Relaxed structures: R-3m Bi2Te2Se(0001) on P63/mmc K3As(0001)

7 cells of Bi2Te2Se(0001) on 4 of K3As(0001), with [1-540] along [11-20]; the film is strained by +1.0% and +1.0% in the plane and +0.0% along its normal. The learned potential PET-MAD placed the film on the substrate, for up to three pairs of terminations. DFT then relaxed up to 6 Å on each side of the interface, with the rest of the substrate held and the rest of the film rigid, and the same atoms of each slab alone.

The interface (20 As, 42 Bi, 60 K, 21 Se and 42 Te atoms), relaxed in r2SCAN+rVV10:
185
Lattice="11.5095 0 0 -5.7547 9.9675 0 0 0 67.2" pbc="T T F"
K 0.006 3.327 6.502
K 5.761 3.327 6.502
K -2.871 8.311 6.502
K 2.884 8.311 6.502
K 0.006 0.001 8.26
K 5.761 0.001 8.26
As 2.871 1.655 8.255
As 8.626 1.655 8.255
K -2.871 4.985 8.26
K 2.884 4.985 8.26
As -0.006 6.639 8.255
As 5.749 6.639 8.255
K -0.001 3.322 10
K 5.753 3.322 10
K -2.879 8.306 10
K 2.876 8.306 10
K 2.877 1.661 11.684
K 8.632 1.661 11.684
K 0 6.645 11.684
K 5.755 6.645 11.684
K 0 0 13.393
K 5.755 0 13.393
As 0 3.322 13.393
As 5.755 3.322 13.393
K -2.877 4.984 13.393
K 2.877 4.984 13.393
As -2.877 8.306 13.393
As 2.877 8.306 13.393
K 2.877 1.661 15.103
K 8.632 1.661 15.103
K 0 6.645 15.103
K 5.755 6.645 15.103
K 0 3.322 16.769
K 5.755 3.322 16.769
K -2.877 8.306 16.769
K 2.877 8.306 16.769
K 0 0 18.479
K 5.755 0 18.479
As 2.877 1.661 18.479
As 8.632 1.661 18.479
K -2.877 4.984 18.479
K 2.877 4.984 18.479
As 0 6.645 18.479
As 5.755 6.645 18.479
K 0 3.322 20.188
K 5.755 3.322 20.188
K -2.877 8.306 20.188
K 2.877 8.306 20.188
K 2.877 1.661 21.854
K 8.632 1.661 21.854
K 0 6.645 21.854
K 5.755 6.645 21.854
K 0 0 23.564
K 5.755 0 23.564
As 0 3.322 23.564
As 5.755 3.322 23.564
K -2.877 4.984 23.564
K 2.877 4.984 23.564
As -2.877 8.306 23.564
As 2.877 8.306 23.564
K 2.877 1.661 25.273
K 8.632 1.661 25.273
K 0 6.645 25.273
K 5.755 6.645 25.273
K 5.764 3.322 27.033
K -0.009 3.572 27.076
K -2.668 8.182 27.08
K 2.653 8.191 27.074
K 5.748 9.963 27.676
As -0.01 6.648 28.509
As 8.621 1.585 28.572
As 2.804 1.704 28.576
As 5.807 6.679 28.576
K 2.65 4.995 29.567
K -2.777 5.176 29.599
K 0.09 9.783 29.581
K 5.71 3.334 30.407
K -0.3 2.407 30.497
K 3.789 8.503 30.505
K -3.543 9.029 30.511
Te 4.038 1.396 32.937
Te 8.216 2.842 32.935
Te 4.877 5.738 32.934
Te 0.817 4.344 33.041
Te -2.466 7.056 33.042
Te 1.524 8.546 33.034
Te 11.467 0 33.055
Bi 5.721 3.342 34.707
Bi 8.954 0.48 34.755
Bi 1.628 1.965 34.76
Bi -1.669 4.713 34.792
Bi 2.47 6.217 34.79
Bi 6.581 7.567 34.76
Bi -0.898 9.057 34.79
Se 6.537 0.986 36.484
Se -0.833 2.37 36.508
Se 3.279 3.808 36.486
Se 7.35 5.216 36.487
Se -0.034 6.658 36.514
Se 4.08 8.107 36.509
Se -3.343 9.489 36.507
Bi 11.486 0.019 38.37
Bi 4.087 1.443 38.37
Bi 8.198 2.866 38.37
Bi 0.799 4.29 38.37
Bi 4.91 5.714 38.37
Bi -2.49 7.138 38.37
Bi 1.621 8.562 38.37
Te 9.02 0.493 40.112
Te 1.621 1.917 40.112
Te 5.732 3.34 40.112
Te -1.667 4.764 40.112
Te 2.443 6.188 40.112
Te 6.554 7.612 40.112
Te -0.845 9.036 40.112
Te 6.556 0.967 43.264
Te -0.843 2.391 43.264
Te 3.267 3.815 43.264
Te 7.378 5.239 43.264
Te -0.021 6.663 43.264
Te 4.089 8.087 43.264
Te -3.309 9.511 43.264
Bi 11.489 0.019 45.006
Bi 4.09 1.442 45.006
Bi 8.201 2.866 45.006
Bi 0.802 4.29 45.006
Bi 4.912 5.714 45.006
Bi -2.486 7.138 45.006
Bi 1.624 8.562 45.006
Se 9.021 0.492 46.844
Se 1.623 1.916 46.844
Se 5.733 3.34 46.844
Se -1.666 4.764 46.844
Se 2.445 6.188 46.844
Se 6.555 7.612 46.844
Se -0.844 9.036 46.844
Bi 6.554 0.968 48.681
Bi -0.845 2.392 48.681
Bi 3.265 3.816 48.681
Bi 7.376 5.24 48.681
Bi -0.023 6.664 48.681
Bi 4.087 8.088 48.681
Bi -3.312 9.511 48.681
Te 11.486 0.018 50.424
Te 4.088 1.442 50.424
Te 8.198 2.866 50.424
Te 0.799 4.29 50.424
Te 4.91 5.714 50.424
Te -2.489 7.138 50.424
Te 1.621 8.562 50.424
Te 9.022 0.492 53.575
Te 1.623 1.916 53.575
Te 5.734 3.34 53.575
Te -1.665 4.764 53.575
Te 2.445 6.188 53.575
Te 6.556 7.612 53.575
Te -0.843 9.036 53.575
Bi 6.557 0.968 55.317
Bi -0.842 2.392 55.317
Bi 3.268 3.816 55.317
Bi 7.379 5.24 55.317
Bi -0.02 6.663 55.317
Bi 4.09 8.087 55.317
Bi -3.309 9.511 55.317
Se 11.488 0.023 57.132
Se 4.089 1.447 57.132
Se 8.199 2.871 57.132
Se 0.8 4.295 57.132
Se 4.911 5.719 57.132
Se -2.488 7.143 57.132
Se 1.622 8.567 57.132
Bi 9.02 0.5 58.969
Bi 1.621 1.924 58.969
Bi 5.732 3.347 58.969
Bi -1.667 4.771 58.969
Bi 2.443 6.195 58.969
Bi 6.554 7.619 58.969
Bi -0.845 9.043 58.969
Te 6.555 0.977 60.704
Te -0.844 2.401 60.704
Te 3.266 3.825 60.704
Te 7.377 5.249 60.704
Te -0.022 6.673 60.704
Te 4.088 8.097 60.704
Te -3.31 9.521 60.704

The strained slab of R-3m Bi2Te2Se(0001) alone (42 Bi, 21 Se and 42 Te atoms), relaxed in r2SCAN+rVV10:
105
Lattice="11.5095 0 0 -5.7547 9.9675 0 0 0 40.96" pbc="T T F"
Te 11.473 0.014 6.625
Te 4.074 1.437 6.625
Te 8.185 2.86 6.623
Te 0.786 4.283 6.623
Te 4.896 5.709 6.623
Te -2.5 7.133 6.625
Te 1.609 8.557 6.624
Bi 9.004 0.489 8.358
Bi 1.606 1.913 8.358
Bi 5.717 3.338 8.357
Bi -1.682 4.759 8.358
Bi 2.428 6.183 8.355
Bi 6.539 7.608 8.356
Bi -0.859 9.033 8.358
Se 6.536 0.962 10.188
Se -0.859 2.383 10.186
Se 3.253 3.809 10.188
Se 7.359 5.231 10.188
Se -0.038 6.655 10.186
Se 4.074 8.079 10.186
Se -3.328 9.502 10.188
Bi 11.467 0.007 12.003
Bi 4.068 1.431 12.003
Bi 8.178 2.855 12.003
Bi 0.779 4.279 12.003
Bi 4.89 5.703 12.003
Bi -2.509 7.127 12.003
Bi 1.601 8.551 12.003
Te 9.001 0.481 13.745
Te 1.602 1.905 13.745
Te 5.712 3.329 13.745
Te -1.687 4.753 13.745
Te 2.424 6.177 13.745
Te 6.534 7.601 13.745
Te -0.865 9.025 13.745
Te 6.536 0.956 16.897
Te -0.863 2.38 16.897
Te 3.248 3.804 16.897
Te 7.358 5.228 16.897
Te -0.041 6.651 16.897
Te 4.07 8.075 16.897
Te -3.329 9.499 16.897
Bi 11.47 0.007 18.639
Bi 4.071 1.431 18.639
Bi 8.181 2.855 18.639
Bi 0.782 4.279 18.639
Bi 4.893 5.703 18.639
Bi -2.506 7.127 18.639
Bi 1.604 8.551 18.639
Se 9.002 0.481 20.477
Se 1.603 1.905 20.477
Se 5.713 3.329 20.477
Se -1.686 4.753 20.477
Se 2.425 6.176 20.477
Se 6.535 7.6 20.477
Se -0.864 9.024 20.477
Bi 6.534 0.957 22.314
Bi -0.865 2.381 22.314
Bi 3.246 3.804 22.314
Bi 7.356 5.228 22.314
Bi -0.043 6.652 22.314
Bi 4.068 8.076 22.314
Bi -3.331 9.5 22.314
Te 11.467 0.007 24.057
Te 4.068 1.431 24.057
Te 8.178 2.854 24.057
Te 0.779 4.278 24.057
Te 4.89 5.702 24.057
Te -2.509 7.126 24.057
Te 1.601 8.55 24.057
Te 9.002 0.481 27.208
Te 1.603 1.905 27.208
Te 5.714 3.329 27.208
Te -1.685 4.753 27.208
Te 2.426 6.177 27.208
Te 6.536 7.601 27.208
Te -0.863 9.025 27.208
Bi 6.537 0.957 28.95
Bi -0.862 2.38 28.95
Bi 3.249 3.804 28.95
Bi 7.359 5.228 28.95
Bi -0.04 6.652 28.95
Bi 4.071 8.076 28.95
Bi -3.328 9.5 28.95
Se 11.468 0.012 30.765
Se 4.069 1.436 30.765
Se 8.18 2.86 30.765
Se 0.781 4.284 30.765
Se 4.891 5.707 30.765
Se -2.508 7.131 30.765
Se 1.603 8.555 30.765
Bi 9 0.488 32.602
Bi 1.601 1.912 32.602
Bi 5.712 3.336 32.602
Bi -1.687 4.76 32.602
Bi 2.424 6.184 32.602
Bi 6.534 7.608 32.602
Bi -0.865 9.032 32.602
Te 6.535 0.966 34.337
Te -0.864 2.39 34.337
Te 3.247 3.814 34.337
Te 7.357 5.238 34.337
Te -0.042 6.662 34.337
Te 4.069 8.086 34.337
Te -3.33 9.51 34.337
